Relaxed structures from a DFT study of an O vacancy near the interface of amorphous Al2O3 on amorphous In3GaZn2O8

They can include metastable forms and reference structures, such as a clean host or a free molecule. Learned potentials proposed many of the starting structures, and made any amorphous part.

A reaction's end (Al52Ga10H2In30O157Zn20, charge +2), relaxed in r2SCAN:
271
Lattice="11 0 0 0 11 0 0 0 26.1985" pbc="T T T"
O 7.464 9.243 0.168
O 0.248 10.031 0.215
In 8.404 3.219 0.648
O 5.546 7.097 0.618
In 2.539 3.807 0.734
Zn 3.504 0.378 0.803
Zn 6.556 10.712 0.908
O 9.093 5.067 1.047
O 6.132 3.443 1.115
In 3.449 7.497 1.121
O 1.307 7.698 1.123
In 9.307 9.023 1.089
Ga 5.698 5.364 1.311
In 0.018 6.016 1.424
O 3.826 5.248 1.505
Zn 0.195 2.381 1.673
O 3.252 9.681 1.745
O 9.366 2.013 1.941
O 3.308 2.069 1.941
Zn 1.31 9.677 1.969
O 1.016 4.024 2.284
O 9.466 7.395 2.389
O 5.722 0.113 2.53
O 0.925 0.752 2.572
O 8.766 10.39 2.605
In 5.396 2.186 2.722
Zn 8.456 5.684 2.83
O 6.535 5.73 2.914
O 3.879 7.298 3.18
Ga 10.28 0.098 3.397
Ga 2.365 1.552 3.531
Zn 4.093 5.243 3.552
O 0.564 6.511 3.62
O 0.192 9.429 3.614
In 4.22 9.468 3.638
Zn 8.936 2.674 3.726
O 7.17 1.965 3.907
O 4.78 3.55 4.116
O 9.46 4.474 4.082
Ga 10.187 7.734 4.137
In 7.233 10.701 4.24
Zn 2.267 7.154 4.339
O 6.104 8.943 4.256
O 3.467 0.345 4.361
In 0.662 4.466 4.351
O 10.084 1.375 4.662
In 6.444 6.941 4.713
O 1.753 2.624 4.894
O 2.653 5.324 4.901
O 8.561 7.133 5.017
O 2.889 8.738 5.265
Zn 1.125 9.542 5.381
In 6.284 2.899 5.616
O 8.747 10.133 5.678
O 6.871 5.013 5.758
O 10.846 8.101 5.911
O 6.283 0.546 5.998
Zn 4.267 0.573 6.101
In 8.982 4.925 6.153
O 5.082 6.899 6.306
In 3.014 3.994 6.37
O 0.166 4.859 6.351
Zn 1.136 1.62 6.515
In 9.209 0.977 6.552
O 4.459 2.477 6.587
O 8.11 2.901 6.726
In 8.887 8.384 6.908
O 1.031 10.695 6.881
Zn 0.39 6.591 7.102
In 3.86 8.274 7.16
Zn 5.828 5.466 7.368
O 10.572 2.149 7.465
O 4.275 10.323 7.627
O 9.361 6.395 7.688
O 2.1 2.779 7.798
O 1.781 7.776 7.89
O 7.123 8.709 7.989
In 6.432 10.744 7.994
O 4.117 4.742 8.139
Ga 0.903 9.474 8.228
O 8.36 0.537 8.437
In 4.005 2.531 8.711
In 7.77 2.759 8.846
O 10.154 9.109 8.783
O 5.941 1.696 8.892
O 6.802 4.799 8.945
In 0.348 3.014 9.139
Zn 8.602 5.588 9.293
O 4.358 8.051 9.267
O 9.406 3.841 9.74
Zn 2.27 7.524 9.844
O 1.8 9.655 9.84
In 6.539 8.165 9.933
In 3.944 10.122 9.877
O 3.249 1.085 10.022
In 4.798 5.195 10.106
O 6.076 10.22 10.21
In 9.21 0.076 10.262
Ga 10.141 8.034 10.341
O 10.832 1.314 10.357
O 1.81 3.729 10.409
O 8.481 7.197 10.427
O 0.52 6.901 10.625
Zn 1.474 0.425 10.654
O 4.628 3.232 10.722
Zn 5.937 1.623 10.907
O 7.922 1.685 10.911
O 3.191 6.323 11.079
O 6.001 6.491 11.182
O 9.836 9.495 11.529
Ga 2.988 2.721 11.557
In 1.42 5.309 11.84
In 9.192 2.986 11.879
O 3.728 9.534 12.004
Zn 7.851 6.41 12.165
O 2.087 1.26 12.315
In 4.476 7.487 12.314
O 10.791 4.066 12.442
O 5.263 1.223 12.666
O 7.951 4.566 12.664
O 6.259 8.573 12.668
Zn 5.523 10.345 12.727
O 2.894 4.074 12.817
O 9.991 1.405 13.271
Ga 9.931 8.944 13.302
O 8.71 7.544 13.535
Ga 0.806 1.428 13.569
In 2.462 9.514 13.646
O 0.64 8.396 13.726
O 0.948 5.671 14.044
O 3.383 7.578 14.018
Ga 5.868 2.008 14.178
O 5.618 3.863 14.25
Al 10.982 4.24 14.161
Al 7.406 4.194 14.281
O 7.678 2.415 14.443
Zn 3.789 4.461 14.363
In 7.155 8.571 14.558
O 6.331 10.496 14.645
O 1.292 10.966 14.585
O 0.975 2.887 14.67
O 9.392 9.927 14.805
Al 0.777 7.115 14.946
In 9.136 1.084 15.189
O 9.566 4.443 15.216
O 7.3 5.649 15.39
Al 3.628 7.663 15.845
O 3.063 9.419 15.758
O 5.241 1.587 15.922
O 4.046 5.798 15.88
Al 8.999 6.002 15.945
O 10.228 7.286 15.854
O 5.62 7.709 15.919
O 3.029 3.55 16.228
O 1.923 6.919 16.247
Al 6.131 0.084 16.27
Al 9.762 8.982 16.302
Al 1.8 10.554 16.268
Al 1.263 2.644 16.405
Al 5.755 5.892 16.377
O 10.448 2.046 16.63
O 8.074 8.481 16.609
Al 2.4 5.22 16.673
O 7.82 0.387 16.77
O 2.096 1.176 16.864
Al 4.557 2.911 16.911
O 0.275 9.75 16.943
O 0.712 4.303 17.026
Al 9.828 3.636 17.202
O 5.738 4.224 17.208
Al 6.514 8.326 17.443
O 5.469 9.889 17.391
O 8.083 2.921 17.629
O 8.959 5.241 17.557
O 6.635 6.453 17.947
O 3.855 7.761 17.891
Al 7.331 4.488 17.967
O 2.546 10.311 18.25
Al 7.913 1.301 18.271
Al 4.034 9.435 18.304
O 4.197 2.112 18.423
O 2.575 5.301 18.435
Al 2.575 1.198 18.669
Al 0.806 9.64 18.677
O 1.442 2.568 18.877
Al 1.124 4.363 19.015
Al 2.702 6.954 18.969
O 6.453 0.733 19.142
O 10.217 3.516 19.073
O 1.34 8.036 19.208
O 6.8 8.636 19.209
O 10.108 9.093 19.247
O 9.276 0.942 19.338
Al 10.854 1.879 19.508
O 0.109 5.767 19.482
O 0.662 0.185 19.611
Al 7.226 6.948 19.612
O 7.596 4.63 19.729
Al 9.473 5.036 19.828
Al 5.028 1.636 19.928
Al 10.648 7.461 19.886
O 8.913 6.797 19.97
O 4.486 9.418 20.118
Al 6.341 10.107 20.219
Al 9.451 10.394 20.217
O 3.329 0.947 20.362
O 3.443 6.732 20.576
O 5.949 6.388 20.786
O 5.745 2.969 20.989
O 1.956 4.304 20.983
Al 6.408 4.636 21.003
O 7.92 10.269 21.026
Al 4.796 7.824 21.22
O 0.346 1.928 21.29
O 5.522 0.453 21.354
Al 3.747 10.569 21.439
Al 0.831 0.204 21.469
O 9.806 4.66 21.561
O 0.053 7.496 21.617
O 2.036 9.899 21.61
Al 2.882 5.572 21.781
O 10.307 10.388 21.756
O 6.103 8.835 21.944
Al 1.283 3.125 22.09
Al 6.432 1.747 22.284
Al 1.594 8.202 22.401
Al 0.002 5.811 22.477
O 7.102 4.892 22.636
O 3.563 8.217 22.552
Al 7.476 9.655 22.616
O 8.064 2.399 22.66
O 4.259 4.828 22.842
O 1.746 6.373 22.837
O 2.618 2.346 23.044
Al 8.783 4.203 22.951
O 0.56 4.095 23.336
O 3.916 10.898 23.298
O 6.991 0.177 23.526
O 0.859 0.383 23.473
O 8.819 8.902 23.52
Al 10.332 10.024 23.46
Al 5.771 5.477 23.64
O 5.408 2.24 23.705
Al 3.952 3.259 23.661
O 9.624 5.916 23.669
Al 2.508 0.746 23.87
O 0.62 8.803 23.877
Al 8.47 1.581 24.216
O 5.451 7.054 24.191
Al 4.107 8.247 24.191
Al 5.376 0.037 24.36
Al 9.183 7.396 24.427
O 9.697 0.344 24.585
O 9.27 3.426 24.582
O 5.306 9.352 24.933
Al 0.009 3.823 24.969
O 6.274 4.56 25.111
H 7.237 4.671 25.121
H 7.71 7.029 25.112
O 2.785 8.107 25.323
Al 0.405 0.582 25.396
O 3.953 3.352 25.413
O 2.251 0.587 25.563
O 7.402 1.938 25.586
Al 5.69 2.645 25.627
Al 6.388 8.028 25.585
Al 0.952 8.396 25.63
O 10.21 7.69 25.81
O 0.315 2.302 25.88
O 5.177 0.846 25.959
O 0.943 4.931 25.981

A reaction's end (Al52Ga10H2In30O157Zn20, charge +2), relaxed in r2SCAN:
271
Lattice="11 0 0 0 11 0 0 0 26.1985" pbc="T T T"
O 7.485 9.331 0.115
O 0.266 10.055 0.209
In 8.23 3.489 0.491
O 5.481 7.195 0.687
Zn 6.793 0.023 0.846
Zn 3.568 0.365 0.827
In 2.467 3.773 0.752
O 9.026 5.274 0.973
In 9.312 9.048 1.047
Ga 5.66 5.311 1.078
O 6.044 3.328 1.204
In 3.422 7.486 1.168
O 1.311 7.739 1.185
O 3.79 5.249 1.443
In 10.997 6.051 1.432
Zn 0.042 2.391 1.682
O 9.186 2.225 1.762
O 3.228 9.683 1.767
O 3.256 2.053 1.965
Zn 1.297 9.734 2.012
O 0.937 4.014 2.279
O 9.437 7.464 2.39
O 5.772 0.114 2.466
O 8.768 10.486 2.51
O 0.833 0.768 2.578
In 5.323 2.153 2.791
O 6.454 5.686 2.784
Zn 8.384 5.744 2.798
O 3.888 7.275 3.216
Ga 10.232 0.069 3.487
Ga 2.305 1.53 3.522
Zn 4.121 5.221 3.473
Zn 8.836 2.731 3.59
O 0.532 6.516 3.618
O 0.172 9.436 3.639
In 4.219 9.457 3.63
O 7.125 1.964 3.943
O 9.401 4.516 4.02
Ga 10.16 7.734 4.135
O 4.698 3.537 4.196
O 6.103 8.94 4.234
In 7.207 10.711 4.189
O 3.486 0.357 4.325
In 0.613 4.452 4.345
Zn 2.261 7.124 4.344
O 9.998 1.475 4.596
In 6.372 6.914 4.621
O 2.62 5.288 4.839
O 1.718 2.595 4.896
O 8.509 7.138 4.99
O 2.88 8.726 5.256
Zn 1.117 9.511 5.396
In 6.273 2.889 5.642
O 8.809 10.166 5.561
O 6.822 5.011 5.697
O 10.809 8.098 5.912
O 6.3 0.51 6.004
Zn 4.268 0.521 6.085
In 8.926 4.984 6.093
In 3.084 3.928 6.25
O 0.077 4.861 6.325
O 5.087 6.92 6.284
In 9.146 1.036 6.491
Zn 1.145 1.602 6.54
O 4.467 2.403 6.612
O 8.097 2.949 6.74
In 8.851 8.418 6.863
O 1.1 10.677 6.88
Zn 0.35 6.581 7.101
In 3.842 8.262 7.154
Zn 5.827 5.484 7.337
O 10.57 2.054 7.495
O 4.264 10.307 7.63
O 9.32 6.433 7.664
O 2.089 2.836 7.757
O 1.75 7.768 7.888
O 7.123 8.737 7.977
In 6.406 10.762 8.016
O 4.13 4.728 8.091
Ga 0.895 9.477 8.233
O 8.341 0.549 8.395
In 3.976 2.548 8.707
O 10.139 9.151 8.793
O 5.928 1.714 8.911
In 7.762 2.775 8.852
O 6.798 4.822 8.922
In 0.343 3.034 9.109
Zn 8.601 5.604 9.268
O 4.347 8.035 9.256
O 9.41 3.862 9.726
Zn 2.252 7.519 9.838
O 1.786 9.658 9.849
In 6.534 8.157 9.911
In 3.926 10.12 9.874
O 3.228 1.089 10.003
In 4.786 5.212 10.063
In 9.232 0.078 10.199
O 6.056 10.204 10.215
Ga 10.129 8.05 10.341
O 10.819 1.354 10.383
O 1.795 3.74 10.402
O 8.473 7.205 10.423
O 0.502 6.907 10.625
Zn 1.459 0.444 10.651
O 4.609 3.253 10.718
Zn 5.937 1.667 10.917
O 7.931 1.687 10.892
O 3.179 6.321 11.069
O 5.995 6.488 11.168
O 9.834 9.512 11.525
Ga 2.973 2.741 11.553
In 1.406 5.316 11.843
In 9.217 2.971 11.865
O 3.729 9.527 11.997
Zn 7.852 6.404 12.16
O 2.089 1.273 12.312
In 4.474 7.477 12.304
O 10.792 4.066 12.462
O 5.28 1.217 12.666
O 7.962 4.559 12.67
O 6.251 8.563 12.682
Zn 5.539 10.34 12.697
O 2.877 4.081 12.824
O 10.006 1.418 13.296
Ga 9.932 8.95 13.294
O 8.71 7.55 13.53
Ga 0.823 1.434 13.584
In 2.469 9.502 13.64
O 0.639 8.397 13.734
O 3.389 7.564 14.013
O 0.949 5.669 14.054
Ga 5.872 1.983 14.195
O 5.607 3.843 14.249
Al 10.989 4.234 14.181
Al 7.383 4.184 14.274
Zn 3.786 4.451 14.366
O 7.677 2.414 14.467
In 7.157 8.576 14.56
O 6.346 10.509 14.65
O 1.316 10.965 14.586
O 0.986 2.885 14.697
O 9.4 9.928 14.806
Al 0.782 7.113 14.953
In 9.146 1.087 15.201
O 9.595 4.432 15.27
O 7.305 5.628 15.401
O 3.088 9.414 15.745
Al 3.643 7.659 15.837
O 5.246 1.58 15.946
O 4.057 5.792 15.883
O 10.232 7.274 15.861
O 5.635 7.702 15.93
Al 8.999 5.993 15.968
O 1.937 6.923 16.249
Al 6.148 0.081 16.282
O 3.034 3.546 16.255
Al 9.775 8.975 16.291
Al 1.826 10.545 16.264
Al 1.272 2.644 16.436
Al 5.764 5.884 16.391
O 8.089 8.475 16.615
O 10.454 2.047 16.66
Al 2.417 5.226 16.68
O 7.835 0.389 16.786
O 2.092 1.163 16.884
Al 4.558 2.899 16.941
O 0.297 9.727 16.934
O 0.72 4.317 17.045
Al 9.82 3.642 17.199
O 5.735 4.22 17.236
O 5.497 9.882 17.404
Al 6.535 8.321 17.456
O 8.953 5.244 17.591
O 8.082 2.925 17.661
O 3.88 7.753 17.908
Al 7.321 4.486 18.012
O 6.641 6.453 17.965
O 2.58 10.281 18.239
Al 7.928 1.301 18.287
Al 4.071 9.423 18.322
O 2.583 5.307 18.446
O 4.194 2.089 18.451
Al 2.556 1.17 18.691
Al 0.835 9.62 18.659
O 1.46 2.589 18.874
Al 1.121 4.372 18.986
Al 2.733 6.95 18.991
O 10.222 3.519 19.079
O 6.471 0.741 19.168
O 1.354 8.019 19.226
O 6.827 8.64 19.227
O 9.309 0.932 19.339
O 10.143 9.104 19.266
O 0.748 0.209 19.545
Al 10.873 1.889 19.494
O 0.124 5.751 19.546
Al 7.239 6.944 19.628
O 7.585 4.646 19.779
Al 9.467 5.027 19.846
Al 10.658 7.458 19.898
Al 5.035 1.651 19.959
O 8.931 6.801 19.976
O 4.511 9.422 20.139
Al 6.362 10.114 20.244
Al 9.448 10.392 20.222
O 3.306 0.939 20.401
O 3.474 6.737 20.598
O 5.982 6.41 20.823
O 5.744 2.996 21.031
O 2.01 4.316 21.033
Al 6.418 4.667 21.1
O 7.94 10.284 21.058
O 0.407 1.91 21.276
Al 4.835 7.823 21.25
Al 0.924 0.193 21.378
O 5.53 0.477 21.368
Al 3.787 10.572 21.462
O 9.78 4.633 21.58
O 0.048 7.484 21.639
O 2.069 9.848 21.617
O 10.376 10.435 21.71
Al 2.956 5.574 21.827
O 6.115 8.868 21.967
Al 1.338 3.101 22.091
Al 6.43 1.773 22.328
Al 0.066 5.714 22.411
Al 1.625 8.165 22.375
O 3.601 8.168 22.594
O 8.064 2.423 22.704
Al 7.487 9.679 22.652
O 7.103 4.91 22.751
O 1.762 6.366 22.829
O 4.305 4.89 22.948
Al 8.778 4.246 23.009
O 2.647 2.34 23.054
O 0.582 4.064 23.326
O 3.926 10.91 23.293
Al 10.375 10.205 23.431
O 0.904 0.322 23.506
O 8.892 8.999 23.508
O 6.972 0.184 23.551
O 9.751 5.983 23.65
O 5.409 2.285 23.735
Al 3.95 3.295 23.702
Al 2.54 0.76 23.903
Al 5.854 5.459 23.891
O 0.472 8.705 23.867
Al 9.877 7.638 24.097
Al 4.131 8.227 24.231
Al 8.482 1.65 24.27
O 5.618 7.136 24.279
Al 5.362 0.076 24.387
O 9.738 0.444 24.605
O 9.296 3.46 24.613
Al 0.04 3.853 24.977
O 5.205 9.416 25.001
O 2.754 8.096 25.307
Al 0.457 0.62 25.448
O 3.843 3.276 25.441
O 6.166 4.603 25.39
H 7.815 6.803 25.395
O 2.286 0.55 25.587
O 7.381 1.917 25.624
Al 5.636 2.696 25.682
Al 6.284 8.189 25.723
Al 0.99 8.433 25.711
O 10.266 7.704 25.815
O 0.427 2.349 25.89
O 5.167 0.884 25.966
O 0.92 4.989 25.989
H 8.163 6.45 25.991

A reaction's end (Al52Ga10H2In30O157Zn20, charge +2), relaxed in r2SCAN:
271
Lattice="11 0 0 0 11 0 0 0 26.1985" pbc="T T T"
O 0.748 10.308 0.062
In 8.471 3.596 0.181
H 5.895 7.735 0.216
O 7.654 10.098 0.184
Al 5.892 9.997 0.418
In 2.669 3.675 0.513
Zn 3.264 0.387 0.665
O 5.563 8.256 0.967
O 5.958 3.019 1.136
O 9.502 5.117 1.067
In 3.48 7.493 1.078
O 1.331 7.79 1.132
Ga 5.799 4.895 1.223
In 8.995 8.939 1.175
O 3.968 5.263 1.329
Zn 7.854 0.712 1.352
In 0.32 5.98 1.476
Zn 0.008 2.475 1.597
O 9.038 2.226 1.694
O 3.23 9.786 1.743
O 3.244 2.04 1.864
Zn 1.256 9.751 1.939
O 5.942 10.945 2.038
O 1.092 3.951 2.288
O 9.342 7.461 2.508
O 0.818 0.843 2.598
In 5.246 1.842 2.749
Zn 8.536 5.639 2.677
O 6.6 5.725 2.677
O 8.853 10.495 2.682
O 3.854 7.246 3.134
Zn 4.078 5.149 3.404
Ga 2.331 1.586 3.468
Ga 10.363 0.068 3.599
Zn 8.79 2.683 3.595
O 0.562 6.493 3.618
O 0.251 9.422 3.647
In 4.23 9.411 3.567
O 7.106 1.748 3.85
O 4.844 3.488 3.976
O 9.417 4.434 4.038
O 3.751 0.492 4.143
Ga 10.173 7.698 4.173
O 6.124 8.912 4.178
In 0.642 4.388 4.32
Zn 2.298 7.105 4.35
In 7.305 10.593 4.341
O 9.978 1.491 4.631
In 6.46 6.868 4.588
O 2.678 5.252 4.81
O 1.774 2.554 4.918
O 8.538 7.125 5.093
O 2.94 8.754 5.213
Zn 1.154 9.464 5.426
In 6.28 2.879 5.524
O 6.849 4.979 5.655
O 8.903 10.128 5.669
O 10.868 8.051 5.911
Zn 4.321 0.546 6.047
O 6.345 0.486 6.032
In 8.969 4.932 6.111
O 5.12 6.906 6.227
In 3.035 3.98 6.339
O 0.162 4.851 6.291
O 4.48 2.453 6.542
In 9.2 1.031 6.556
Zn 1.175 1.596 6.574
O 8.077 2.914 6.702
In 8.914 8.362 6.948
O 1.077 10.671 6.878
Zn 0.407 6.551 7.118
In 3.916 8.267 7.139
Zn 5.848 5.467 7.302
O 10.594 2.165 7.465
O 4.281 10.32 7.584
O 9.393 6.354 7.688
O 2.121 2.802 7.801
O 1.814 7.764 7.861
O 7.145 8.709 7.994
In 6.439 10.742 8.038
O 4.144 4.741 8.087
Ga 0.93 9.461 8.241
O 8.376 0.545 8.435
In 4.017 2.523 8.699
In 7.762 2.774 8.842
O 10.182 9.077 8.767
O 5.947 1.704 8.902
O 6.811 4.82 8.894
In 0.354 3.017 9.165
O 4.384 8.044 9.24
Zn 8.618 5.582 9.3
O 9.404 3.829 9.741
Zn 2.284 7.505 9.828
O 1.816 9.635 9.851
In 3.955 10.104 9.885
O 3.269 1.063 9.999
In 6.566 8.165 9.95
In 4.81 5.208 10.068
O 6.086 10.216 10.189
In 9.217 0.096 10.277
O 10.866 1.288 10.328
O 1.824 3.758 10.409
O 8.501 7.195 10.423
Ga 10.159 8.037 10.354
O 0.533 6.891 10.615
Zn 1.51 0.424 10.677
O 4.621 3.247 10.706
Zn 5.933 1.636 10.931
O 7.922 1.688 10.907
O 3.206 6.319 11.065
O 6.014 6.488 11.164
O 9.85 9.506 11.521
Ga 2.993 2.768 11.575
In 9.175 2.981 11.912
In 1.421 5.321 11.867
O 3.735 9.538 12.007
Zn 7.865 6.406 12.172
O 2.089 1.313 12.316
In 4.492 7.48 12.311
O 10.822 4.012 12.438
O 7.924 4.556 12.629
O 5.285 1.242 12.694
O 6.255 8.585 12.662
Zn 5.507 10.357 12.807
O 2.903 4.097 12.853
O 9.996 1.391 13.279
Ga 9.919 8.975 13.312
O 8.7 7.577 13.511
Ga 0.817 1.454 13.595
In 2.45 9.477 13.639
O 0.621 8.382 13.722
O 0.909 5.665 14.037
O 3.397 7.544 14.008
Ga 5.881 2.066 14.201
Al 10.938 4.235 14.167
O 5.67 3.91 14.275
Al 7.512 4.231 14.316
Zn 3.841 4.507 14.372
O 7.699 2.423 14.453
In 7.128 8.521 14.582
O 1.296 10.958 14.56
O 6.34 10.465 14.67
O 0.894 2.882 14.75
O 9.399 9.938 14.826
Al 0.744 7.103 14.951
O 9.43 4.505 15.057
In 9.142 1.094 15.217
O 7.271 5.717 15.384
O 3.064 9.413 15.716
Al 3.636 7.66 15.85
O 5.238 1.593 15.929
O 4.042 5.788 15.903
O 10.204 7.267 15.865
O 5.617 7.702 15.949
Al 8.963 5.989 15.976
O 1.917 6.918 16.224
Al 1.805 10.543 16.248
Al 6.136 0.085 16.282
O 2.986 3.547 16.284
Al 9.759 8.971 16.31
Al 5.756 5.872 16.408
Al 1.207 2.664 16.51
O 8.076 8.477 16.633
O 10.37 2.082 16.73
Al 2.371 5.223 16.681
O 7.815 0.422 16.796
O 2.037 1.157 16.871
Al 4.528 2.897 16.945
O 0.279 9.735 16.934
O 0.627 4.345 17.066
O 5.719 4.206 17.252
Al 9.763 3.614 17.422
O 5.5 9.883 17.407
Al 6.529 8.303 17.488
O 8.883 5.199 17.568
O 8.026 2.921 17.85
O 3.86 7.782 17.854
O 6.608 6.431 17.994
Al 7.252 4.493 18.142
O 2.583 10.281 18.224
Al 7.907 1.26 18.342
Al 4.08 9.435 18.332
O 4.18 2.055 18.443
O 2.551 5.339 18.434
Al 2.518 1.155 18.684
Al 0.829 9.635 18.662
O 1.411 2.603 18.797
Al 2.716 6.995 18.936
Al 1.116 4.411 19.063
O 6.461 0.664 19.2
O 10.172 3.535 19.24
O 1.327 8.021 19.167
O 6.815 8.593 19.248
O 10.156 9.123 19.295
O 9.309 0.921 19.381
O 0.771 0.235 19.542
Al 10.87 1.888 19.527
O 0.052 5.774 19.528
Al 7.214 6.876 19.695
Al 5.027 1.588 19.946
O 7.494 4.766 19.921
Al 10.675 7.478 19.936
Al 9.43 5.095 20.003
O 8.922 6.861 20.043
O 4.52 9.402 20.14
Al 6.369 10.043 20.274
Al 9.47 10.389 20.267
O 3.311 0.918 20.396
O 3.467 6.83 20.527
O 1.919 4.344 20.85
O 5.957 6.46 20.905
O 5.865 2.885 20.981
O 7.958 10.237 21.072
O 0.457 1.936 21.269
Al 6.13 4.715 21.328
Al 4.825 7.827 21.288
Al 0.955 0.21 21.404
O 5.529 0.38 21.393
O 2.054 9.819 21.547
Al 3.742 10.511 21.452
Al 2.998 5.533 21.613
O 0.16 7.466 21.656
O 10.406 10.465 21.746
O 9.737 4.812 21.761
Al 1.422 3.142 22.024
O 6.157 8.814 21.997
Al 6.513 1.677 22.18
O 4.436 4.685 22.28
Al 1.739 8.163 22.421
Al 0.213 5.802 22.527
O 3.686 8.275 22.644
Al 7.576 9.526 22.644
O 8.159 2.224 22.667
O 1.969 6.341 22.762
O 2.833 2.496 22.908
Al 8.689 3.946 22.872
O 7.089 4.802 22.925
O 0.715 4.086 23.264
O 3.833 10.942 23.254
Al 10.498 10.059 23.44
O 7.081 0.063 23.51
O 1.003 0.455 23.469
Al 4.247 3.381 23.463
O 9.013 8.903 23.45
O 5.517 2.087 23.646
Al 2.606 1.01 23.82
O 0.722 8.798 23.871
Al 5.355 0.029 24.14
O 10.456 6.083 24.114
Al 8.345 1.204 24.178
Al 4.294 8.139 24.298
Al 6.673 5.819 24.367
Al 9.536 7.496 24.406
O 9.308 3.803 24.49
O 5.253 6.72 24.529
O 9.81 0.339 24.553
H 7.945 6.911 24.557
Al 0.022 4.287 24.856
O 5.377 9.433 24.886
O 4.261 3.48 25.237
Al 0.468 0.861 25.299
O 2.878 8.191 25.371
O 2.32 1.327 25.5
O 7.465 1.935 25.515
Al 5.687 2.382 25.646
Al 1.062 8.597 25.648
O 5.109 0.663 25.842
O 0.078 2.532 25.84
O 6.846 4.931 25.877
O 10.188 8.108 25.904
O 1.239 4.994 25.973
